Relaxed structures from a DFT study of interstitial O in a stack of monoclinic HfO2(001) between TiN(111) electrodes

They can include metastable forms and reference structures, such as a clean host or a free molecule. Learned potentials proposed many of the starting structures, and made any amorphous part.

A periodic cell (Hf72N60O145Ti80, net moment 0.4 μB), relaxed in r2SCAN:
357
Lattice="15.3412 0 0 0 10.3626 0 -0.6477 1.15 25.4566" pbc="T T T"
Ti 14.135 2.772 0
Ti 4.886 7.954 0.014
Ti 9.439 0.079 0.133
Ti 0.313 0.21 0.077
Ti 6.476 0.162 0.069
Ti 1.769 2.716 0.11
Ti 4.905 2.697 0.055
Ti 7.984 2.786 0.086
Ti 9.445 5.328 0.109
Ti 0.27 5.396 0.1
Ti 1.767 7.929 0.115
Ti 7.934 7.948 0.059
N 1.88 0.992 1.135
N 4.884 1 1.142
N 11.063 1.013 1.129
N 14.107 1.043 1.134
N 3.369 3.593 1.131
N 6.431 3.628 1.129
N 12.581 3.641 1.123
N 1.862 6.176 1.118
N 4.879 6.188 1.117
N 11.056 6.194 1.1
N 14.069 6.233 1.14
N 0.261 8.802 1.149
N 12.56 8.82 1.105
N 7.965 1.029 1.218
N 0.289 3.613 1.158
N 9.525 3.593 1.168
N 7.961 6.204 1.169
N 9.507 8.742 1.179
N 3.354 8.765 1.154
N 6.439 8.77 1.165
Ti 3.365 1.833 2.327
Ti 12.589 1.871 2.29
Ti 1.851 4.482 2.338
Ti 4.897 4.459 2.287
Ti 11.069 4.477 2.311
Ti 14.086 4.475 2.313
Ti 3.36 7.023 2.317
Ti 6.441 7.037 2.347
Ti 12.569 7.048 2.276
Ti 9.504 7.078 2.342
Ti 1.844 9.649 2.337
Ti 4.899 9.642 2.321
Ti 11.053 9.655 2.337
Ti 14.086 9.651 2.308
Ti 0.304 1.874 2.376
Ti 6.451 1.894 2.368
Ti 9.491 1.904 2.371
Ti 7.953 4.476 2.361
Ti 0.281 7.074 2.367
Ti 7.972 9.633 2.388
N 12.567 0.165 3.563
N 1.834 2.727 3.587
N 4.898 2.739 3.566
N 7.981 2.753 3.603
N 11.049 2.755 3.577
N 14.094 2.753 3.563
N 0.297 5.329 3.589
N 3.363 5.326 3.574
N 6.43 5.331 3.575
N 9.518 5.332 3.594
N 12.569 5.353 3.561
N 1.827 7.896 3.596
N 4.9 7.907 3.568
N 7.978 7.915 3.6
N 11.05 7.93 3.583
N 14.092 7.933 3.568
N 0.296 10.495 3.585
N 3.36 10.491 3.576
N 6.439 10.509 3.578
N 9.522 10.513 3.601
Ti 1.822 1.015 4.824
Ti 4.901 0.99 4.797
Ti 7.971 1.028 4.82
Ti 11.051 1.045 4.85
Ti 14.111 1.034 4.801
Ti 0.305 3.596 4.817
Ti 3.369 3.58 4.782
Ti 6.45 3.6 4.807
Ti 12.556 3.603 4.821
Ti 4.888 6.166 4.807
Ti 7.975 6.22 4.818
Ti 11.031 6.225 4.843
Ti 14.108 6.202 4.797
Ti 0.328 8.787 4.827
Ti 3.353 8.753 4.815
Ti 6.428 8.779 4.816
Ti 12.577 8.792 4.824
Ti 9.5 3.61 4.858
Ti 1.811 6.178 4.87
Ti 9.511 8.796 4.865
N 0.31 1.838 6.019
N 3.385 1.848 5.997
N 6.441 1.861 5.995
N 9.525 1.884 6.016
N 12.533 1.929 6.042
N 1.846 4.419 6.023
N 4.895 4.479 5.98
N 7.961 4.47 6.035
N 11.046 4.487 6.025
N 14.108 4.464 6.009
N 0.294 7.028 6.033
N 3.369 7.026 6.01
N 6.432 7.041 6.002
N 9.523 7.066 6.018
N 12.54 7.098 6.038
N 7.959 9.645 6.04
N 14.114 9.637 6.005
N 4.909 9.652 5.963
N 11.047 9.665 6.036
N 1.832 9.585 6.057
Ti 1.864 2.697 7.103
Ti 14.113 2.697 7.072
Ti 4.96 2.776 7.06
Ti 6.45 5.295 7.106
Ti 9.5 5.368 7.126
Ti 12.646 5.366 7.087
Ti 4.935 7.939 7.06
Ti 14.133 7.876 7.122
Ti 0.228 10.432 7.11
Ti 3.408 10.437 7.062
Ti 6.441 10.479 7.101
Ti 12.631 10.544 7.071
Ti 9.495 10.559 7.13
Ti 7.967 2.696 7.177
Ti 0.297 5.276 7.155
Ti 3.39 5.289 7.169
Ti 7.969 7.875 7.172
Ti 11.032 2.839 7.283
Ti 1.835 7.773 7.289
Ti 11.035 8.005 7.267
O 14.071 1.07 8.401
O 3.399 3.434 8.355
O 6.338 3.584 8.415
O 3.453 8.745 8.428
O 6.351 8.763 8.407
O 7.935 0.89 8.544
O 7.934 6.076 8.54
O 13.907 6.203 8.462
O 0.404 8.849 8.511
O 0.53 3.391 8.579
O 2.43 0.908 8.688
O 11.202 2.882 9.309
O 11.203 8.037 9.294
Hf 4.043 1.767 9.629
Hf 4.112 6.956 9.614
Hf 9.514 1.897 9.691
Hf 2.132 4.623 9.733
Hf 9.496 7.082 9.685
Hf 15.064 7.231 9.81
Hf 14.954 2.099 9.947
Hf 12.22 4.509 9.89
Hf 2.011 9.478 9.898
Hf 12.222 9.638 9.892
Hf 7.235 4.563 9.959
Hf 7.218 9.749 9.962
O 5.478 0.487 10.29
O 5.533 5.678 10.32
O 10.584 5.548 10.396
O 10.596 10.713 10.396
O 0.471 5.496 10.454
O 0.505 10.762 10.481
O 13.77 8.56 10.824
O 3.495 3.282 10.943
O 8.696 3.359 10.935
O 13.714 3.387 10.884
O 8.688 8.543 10.928
O 3.498 8.454 11.043
O 3.09 0.649 11.204
O 8.247 0.792 11.234
O 13.425 0.831 11.198
O 3.112 5.855 11.224
O 8.247 5.978 11.241
O 13.417 5.97 11.229
O 0.922 3.163 11.432
O 0.952 8.423 11.455
O 6.264 3.544 11.575
O 6.269 8.755 11.602
O 11.429 3.667 11.868
O 11.452 8.838 11.863
Hf 4.69 4.78 12.127
Hf 4.668 9.966 12.148
Hf 14.849 9.959 12.145
Hf 9.798 4.819 12.22
Hf 14.87 4.774 12.158
Hf 9.803 9.991 12.212
Hf 2.371 2.186 12.548
Hf 7.527 2.245 12.57
Hf 12.626 2.234 12.577
Hf 2.418 7.36 12.59
Hf 7.518 7.428 12.575
Hf 12.657 7.394 12.559
O 5.914 1.017 12.934
O 10.985 1.089 12.949
O 5.915 6.188 12.95
O 0.835 0.873 13.024
O 0.836 6.085 13
O 10.995 6.271 12.952
O 3.97 3.316 13.509
O 14.22 3.275 13.524
O 14.23 8.456 13.514
O 9.098 3.314 13.571
O 3.997 8.499 13.558
O 9.101 8.494 13.568
O 13.763 0.627 13.815
O 3.545 0.676 13.793
O 8.642 0.674 13.821
O 13.779 5.813 13.831
O 3.548 5.865 13.803
O 8.648 5.86 13.83
O 1.572 3.018 14.288
O 6.704 3.019 14.342
O 1.587 8.196 14.31
O 6.716 8.185 14.362
O 11.916 2.879 14.503
O 11.928 8.054 14.497
Hf -0.032 1.74 14.773
Hf 5.094 1.777 14.761
Hf 10.21 1.769 14.806
Hf -0.028 6.934 14.779
Hf 5.099 6.958 14.783
Hf 10.222 6.952 14.806
Hf 2.859 4.367 15.177
Hf 7.986 4.377 15.209
Hf 13.107 4.354 15.227
Hf 13.102 9.531 15.223
Hf 2.865 9.556 15.194
Hf 7.988 9.557 15.211
O 11.404 5.461 15.529
O 11.4 10.636 15.518
O 1.24 5.574 15.582
O 6.346 5.57 15.58
O 6.34 10.745 15.566
O 1.239 10.751 15.592
O 4.427 3.262 16.133
O 14.679 3.248 16.16
O 9.554 3.264 16.181
O 4.432 8.44 16.16
O 9.56 8.443 16.188
O 14.681 8.431 16.17
O 3.98 5.902 16.429
O 9.085 5.913 16.438
O 14.21 5.914 16.444
O 3.979 11.086 16.411
O 9.082 11.093 16.418
O 14.21 11.089 16.432
O 2.079 3.621 16.993
O 7.173 3.6 16.999
O 2.085 8.804 17.019
O 7.19 8.79 17.021
O 12.381 3.716 17.137
O 12.379 8.894 17.134
Hf 0.44 4.815 17.411
Hf 5.543 4.8 17.402
Hf 10.661 4.808 17.415
Hf 0.435 9.99 17.417
Hf 5.538 9.976 17.396
Hf 10.651 9.975 17.404
Hf 3.307 2.211 17.808
Hf 8.431 2.214 17.821
Hf 13.573 2.212 17.838
Hf 3.31 7.387 17.83
Hf 8.44 7.395 17.843
Hf 13.564 7.398 17.858
O 11.84 1.125 18.095
O 11.835 6.325 18.115
O 6.803 0.988 18.221
O 1.656 1.051 18.175
O 1.666 6.218 18.198
O 6.802 6.178 18.231
O -0.21 3.336 18.781
O 4.873 3.32 18.763
O 9.992 3.311 18.781
O -0.211 8.514 18.814
O 4.878 8.5 18.777
O 9.996 8.505 18.809
O 9.532 5.845 19.043
O 4.426 11.042 19.023
O 9.51 11.014 19.008
O 4.435 5.863 19.066
O 14.661 5.861 19.061
O 14.657 11.029 19.059
O 2.528 2.949 19.64
O 7.61 2.983 19.609
O 2.528 8.116 19.667
O 7.627 8.148 19.659
O 12.861 2.816 19.76
O 12.84 8.023 19.786
Hf 11.136 1.72 19.988
Hf 5.999 1.762 20.017
Hf 6.018 6.934 20.047
Hf 11.119 6.928 20.031
Hf 0.873 1.782 20.054
Hf 0.865 6.965 20.075
Hf 3.717 4.382 20.43
Hf 8.895 4.352 20.44
Hf 14.009 4.374 20.446
Hf 3.724 9.568 20.414
Hf 8.86 9.587 20.453
Hf 14.015 9.557 20.483
O 12.299 5.453 20.668
O 12.3 10.602 20.696
O 2.094 5.56 20.819
O 2.098 10.732 20.783
O 7.284 5.59 20.953
O 7.235 10.772 20.97
O 10.545 3.291 21.319
O 0.202 3.229 21.42
O 5.292 3.238 21.374
O 5.312 8.429 21.377
O 10.44 8.456 21.411
O 0.193 8.4 21.485
O 4.858 11.067 21.625
O 9.942 11.066 21.553
O 4.909 5.842 21.71
O -0.274 5.86 21.711
O 9.945 5.88 21.663
O -0.271 11.046 21.691
O 8.099 3.467 22.173
O 2.927 3.66 22.238
O 7.983 8.719 22.299
O 2.986 8.878 22.268
O 13.265 3.84 22.37
O 13.274 9.062 22.491
Hf 6.432 4.603 22.623
Hf 1.27 4.757 22.721
Hf 11.526 4.78 22.679
Hf 6.301 9.875 22.667
Hf 11.452 9.926 22.694
Hf 1.317 9.952 22.739
Hf 14.058 2.049 22.861
Hf 4.039 2.154 22.941
Hf 9.678 2.3 22.936
Hf 4.107 7.329 22.929
Hf 14.098 7.267 22.919
Hf 9.374 7.452 22.937
O 12.135 1.46 23.103
O 12.204 6.604 23.174
O 2.28 1.252 23.334
O 2.484 6.274 23.322
O 5.688 3.12 24.064
O 7.389 5.639 24.142
O 5.735 8.302 24.089
O -0.096 3.074 24.19
O 4.569 10.79 24.213
O 7.284 10.79 24.23
O 10.147 10.933 24.235
O 8.746 2.959 24.547
Ti 11.958 1.301 25.249
Ti 2.674 6.411 25.334
Ti 11.953 6.495 25.268
Ti 2.706 1.193 25.355
Ti 10.412 3.895 25.42
Ti 5.81 6.518 25.445
Ti 10.37 9.101 25.41
Ti 13.463 9.126 25.414

A periodic cell (Hf72N60O145Ti80, net moment 0.4 μB), relaxed in r2SCAN:
357
Lattice="15.3412 0 0 0 10.3626 0 -0.6477 1.15 25.4566" pbc="T T T"
Ti 14.092 2.775 0.003
Ti 6.417 5.369 -0.001
Ti 4.846 7.965 0.015
Ti 9.401 0.088 0.143
Ti 0.269 0.218 0.081
Ti 6.434 0.168 0.08
Ti 1.727 2.721 0.107
Ti 4.866 2.7 0.056
Ti 7.944 2.779 0.096
Ti 9.405 5.333 0.117
Ti 0.228 5.404 0.098
Ti 1.728 7.941 0.116
Ti 7.889 7.948 0.073
N 1.838 1.002 1.138
N 11.018 1.017 1.137
N 14.062 1.05 1.138
N 3.327 3.597 1.13
N 6.388 3.628 1.138
N 12.535 3.648 1.127
N 1.82 6.184 1.109
N 4.839 6.194 1.12
N 11.011 6.2 1.111
N 14.023 6.237 1.138
N 0.218 8.808 1.147
N 12.516 8.825 1.11
N 4.842 1.007 1.153
N 7.925 1.03 1.228
N 0.244 3.619 1.156
N 9.481 3.595 1.174
N 7.918 6.206 1.179
N 9.462 8.745 1.188
N 3.313 8.776 1.156
N 6.396 8.774 1.175
Ti 3.321 1.845 2.333
Ti 12.541 1.875 2.293
Ti 1.807 4.487 2.325
Ti 4.851 4.461 2.291
Ti 11.018 4.479 2.319
Ti 14.041 4.478 2.318
Ti 3.314 7.029 2.303
Ti 12.525 7.049 2.275
Ti 4.857 9.648 2.336
Ti 1.802 9.659 2.338
Ti 11.007 9.66 2.345
Ti 14.04 9.659 2.307
Ti 0.258 1.882 2.384
Ti 6.409 1.892 2.38
Ti 9.445 1.91 2.382
Ti 7.905 4.477 2.369
Ti 6.4 7.041 2.36
Ti 0.237 7.078 2.362
Ti 9.457 7.082 2.36
Ti 7.925 9.64 2.396
N 12.522 0.172 3.568
N 1.782 2.728 3.595
N 4.849 2.735 3.575
N 7.929 2.755 3.622
N 11.006 2.758 3.586
N 14.049 2.755 3.571
N 0.245 5.33 3.578
N 3.311 5.324 3.561
N 6.386 5.328 3.583
N 9.466 5.334 3.607
N 12.522 5.355 3.565
N 1.781 7.913 3.587
N 4.85 7.918 3.577
N 7.925 7.916 3.617
N 10.996 7.933 3.588
N 14.04 7.939 3.562
N 0.245 10.511 3.586
N 3.311 10.51 3.584
N 6.384 10.514 3.602
N 9.473 10.517 3.612
Ti 4.833 0.983 4.834
Ti 7.92 1.024 4.837
Ti 14.058 1.037 4.808
Ti 0.265 3.626 4.822
Ti 3.307 3.59 4.795
Ti 6.389 3.605 4.828
Ti 12.516 3.608 4.826
Ti 1.759 6.176 4.825
Ti 4.834 6.175 4.78
Ti 7.922 6.207 4.839
Ti 14.064 6.218 4.805
Ti 0.25 8.801 4.804
Ti 3.302 8.777 4.81
Ti 6.393 8.789 4.84
Ti 12.519 8.786 4.819
Ti 1.77 0.995 4.862
Ti 10.993 1.046 4.858
Ti 9.455 3.615 4.873
Ti 10.992 6.222 4.854
Ti 9.444 8.796 4.881
N 0.247 1.852 6.029
N 3.314 1.861 6.021
N 6.383 1.855 6.028
N 9.474 1.884 6.031
N 12.488 1.928 6.044
N 1.782 4.42 6.027
N 4.835 4.475 5.95
N 10.999 4.487 6.04
N 14.072 4.47 6.01
N 0.253 7.031 6.022
N 3.3 7.03 5.991
N 6.375 7.039 6.013
N 9.472 7.065 6.026
N 12.492 7.109 6.038
N 1.795 9.62 6.025
N 14.068 9.647 6.003
N 4.83 9.665 5.998
N 10.996 9.667 6.038
N 7.912 4.46 6.071
N 7.901 9.637 6.058
Ti 4.821 7.938 7.045
Ti 14.067 2.707 7.099
Ti 4.871 2.783 7.066
Ti 3.337 5.258 7.093
Ti 6.319 5.289 7.113
Ti 9.452 5.371 7.143
Ti 12.606 5.365 7.076
Ti 1.774 7.899 7.129
Ti 14.071 7.886 7.096
Ti 6.386 10.49 7.126
Ti 9.433 10.544 7.139
Ti 12.601 10.542 7.074
Ti 1.769 2.688 7.164
Ti 7.923 2.689 7.206
Ti 0.256 5.268 7.17
Ti 7.93 7.868 7.209
Ti 0.245 10.434 7.164
Ti 3.331 10.499 7.193
Ti 11.002 2.833 7.268
Ti 10.996 8.007 7.265
O 4.767 6.214 8.217
O 13.914 1.031 8.45
O 3.373 3.561 8.424
O 3.327 8.563 8.407
O 6.237 3.539 8.477
O 13.94 6.231 8.453
O 7.903 0.913 8.553
O 0.455 3.568 8.579
O 7.918 6.063 8.563
O 6.132 8.588 8.602
O 0.429 8.725 8.553
O 11.22 2.868 9.298
O 11.203 8.065 9.291
Hf 4.279 1.786 9.638
Hf 9.539 1.874 9.685
Hf 9.531 7.058 9.69
Hf 15.001 2.057 9.834
Hf 2.162 9.742 9.773
Hf 2.134 4.475 9.903
Hf 7.316 4.496 9.937
Hf 12.261 4.473 9.862
Hf 15.012 7.262 9.86
Hf 4.815 7.393 9.864
Hf 7.34 9.714 9.91
Hf 12.25 9.662 9.861
O 5.614 0.469 10.339
O 10.678 5.564 10.418
O 10.638 10.717 10.414
O 0.594 5.616 10.502
O 5.763 5.738 10.497
O 0.564 10.763 10.462
O 13.805 3.41 10.829
O 13.78 8.591 10.831
O 3.556 3.321 11.004
O 8.759 3.327 10.954
O 8.7 8.517 10.98
O 3.527 8.56 10.99
O 3.272 5.943 11.058
O 3.18 0.729 11.191
O 8.288 0.753 11.242
O 13.495 0.83 11.204
O 13.502 6.019 11.209
O 1.031 3.227 11.346
O 8.345 5.934 11.251
O 0.993 8.38 11.386
O 6.15 8.492 11.386
O 6.306 3.497 11.574
O 11.505 3.65 11.853
O 11.477 8.825 11.858
Hf 4.758 4.791 12.117
Hf 14.898 4.788 12.143
Hf 4.718 9.98 12.147
Hf 14.925 9.958 12.13
Hf 9.875 4.804 12.222
Hf 9.852 9.985 12.228
Hf 2.43 7.362 12.51
Hf 2.453 2.206 12.557
Hf 7.584 2.231 12.574
Hf 12.693 2.216 12.564
Hf 7.584 7.369 12.579
Hf 12.685 7.409 12.567
O 0.888 0.913 12.988
O 5.997 0.957 12.962
O 11.046 1.079 12.958
O 0.906 6.054 13.006
O 6.006 6.133 13.028
O 11.057 6.251 12.978
O 4.039 3.306 13.534
O 14.28 3.274 13.491
O 4.022 8.486 13.504
O 14.275 8.456 13.497
O 9.148 3.314 13.575
O 9.14 8.478 13.58
O 13.829 0.625 13.815
O 3.595 0.673 13.773
O 8.701 0.67 13.828
O 13.833 5.807 13.816
O 3.592 5.857 13.751
O 8.692 5.868 13.832
O 1.616 3.038 14.271
O 6.751 3.013 14.339
O 1.62 8.205 14.252
O 6.713 8.25 14.274
O 11.973 2.878 14.495
O 11.969 8.062 14.497
Hf 0.018 1.75 14.763
Hf 5.14 1.777 14.771
Hf 10.263 1.771 14.81
Hf 0.023 6.934 14.767
Hf 5.134 6.957 14.763
Hf 10.265 6.953 14.819
Hf 2.906 4.376 15.172
Hf 8.02 4.377 15.213
Hf 13.146 4.356 15.224
Hf 2.894 9.545 15.169
Hf 13.15 9.537 15.222
Hf 8.019 9.554 15.206
O 11.449 5.463 15.538
O 11.448 10.641 15.525
O 1.29 5.589 15.585
O 6.398 5.599 15.604
O 1.279 10.751 15.57
O 6.391 10.76 15.584
O 14.716 3.249 16.145
O 4.467 3.263 16.139
O 4.458 8.445 16.131
O 9.589 3.264 16.18
O 9.591 8.443 16.19
O 14.721 8.43 16.156
O 4.014 5.904 16.409
O 9.126 5.911 16.438
O 14.25 5.915 16.435
O 4.013 11.086 16.399
O 9.122 11.089 16.417
O 14.252 11.091 16.431
O 2.111 3.617 16.977
O 7.202 3.594 16.992
O 2.108 8.791 16.986
O 7.202 8.758 16.987
O 12.416 3.713 17.132
O 12.416 8.893 17.129
Hf 0.474 4.815 17.407
Hf 5.574 4.801 17.404
Hf 10.694 4.803 17.421
Hf 0.467 9.988 17.411
Hf 5.566 9.973 17.391
Hf 10.686 9.973 17.406
Hf 3.335 2.21 17.806
Hf 8.457 2.207 17.821
Hf 13.601 2.209 17.839
Hf 3.332 7.386 17.821
Hf 8.465 7.389 17.844
Hf 13.594 7.395 17.856
O 11.87 1.121 18.102
O 11.865 6.322 18.117
O 1.685 1.045 18.168
O 6.834 0.972 18.227
O 1.695 6.213 18.197
O 6.838 6.163 18.245
O -0.187 3.335 18.773
O 4.897 3.319 18.762
O 10.015 3.308 18.78
O -0.187 8.516 18.804
O 4.896 8.497 18.762
O 10.018 8.502 18.806
O 9.559 5.843 19.042
O 4.451 11.041 19.021
O 9.538 11.012 19.006
O 4.457 5.863 19.057
O 14.687 5.86 19.058
O 14.682 11.027 19.059
O 2.545 2.951 19.629
O 7.629 2.979 19.602
O 2.541 8.124 19.649
O 7.639 8.155 19.644
O 12.881 2.819 19.756
O 12.862 8.026 19.783
Hf 11.153 1.723 19.995
Hf 6.02 1.757 20.021
Hf 6.037 6.93 20.047
Hf 11.14 6.928 20.035
Hf 0.89 1.784 20.056
Hf 0.882 6.967 20.077
Hf 3.732 4.381 20.429
Hf 8.907 4.353 20.442
Hf 14.027 4.376 20.448
Hf 3.737 9.568 20.413
Hf 8.881 9.586 20.451
Hf 14.031 9.56 20.485
O 12.319 5.456 20.673
O 12.322 10.613 20.708
O 2.111 5.564 20.815
O 2.115 10.736 20.779
O 7.295 5.59 20.958
O 7.254 10.766 20.969
O 10.551 3.291 21.321
O 0.213 3.23 21.416
O 5.298 3.228 21.371
O 5.319 8.42 21.37
O 10.46 8.459 21.407
O 0.197 8.4 21.481
O 4.877 11.056 21.634
O 9.951 11.066 21.551
O 4.916 5.836 21.711
O -0.265 5.861 21.711
O 9.954 5.878 21.657
O -0.262 11.047 21.693
O 8.101 3.464 22.165
O 2.936 3.661 22.231
O 8 8.705 22.289
O 2.991 8.877 22.261
O 13.27 3.839 22.369
O 13.278 9.069 22.503
Hf 6.436 4.592 22.622
Hf 1.276 4.753 22.72
Hf 11.529 4.774 22.685
Hf 1.319 9.948 22.743
Hf 6.324 9.856 22.659
Hf 11.453 9.93 22.703
Hf 14.038 2.037 22.861
Hf 4.033 2.143 22.943
Hf 9.68 2.299 22.948
Hf 4.104 7.324 22.928
Hf 14.075 7.259 22.916
Hf 9.406 7.452 22.944
O 12.101 1.478 23.103
O 12.163 6.625 23.165
O 2.26 1.261 23.326
O 2.474 6.279 23.317
O 5.664 3.122 24.068
O 5.717 8.308 24.089
O -0.132 3.066 24.193
O 7.348 5.628 24.157
O 4.521 10.799 24.234
O 7.248 10.786 24.238
O 10.114 10.933 24.239
O 8.712 2.961 24.543
Ti 11.919 1.305 25.254
Ti 2.642 6.417 25.331
Ti 11.911 6.5 25.272
Ti 2.672 1.202 25.353
Ti 10.377 3.898 25.423
Ti 10.332 9.106 25.414
Ti 13.419 9.135 25.409
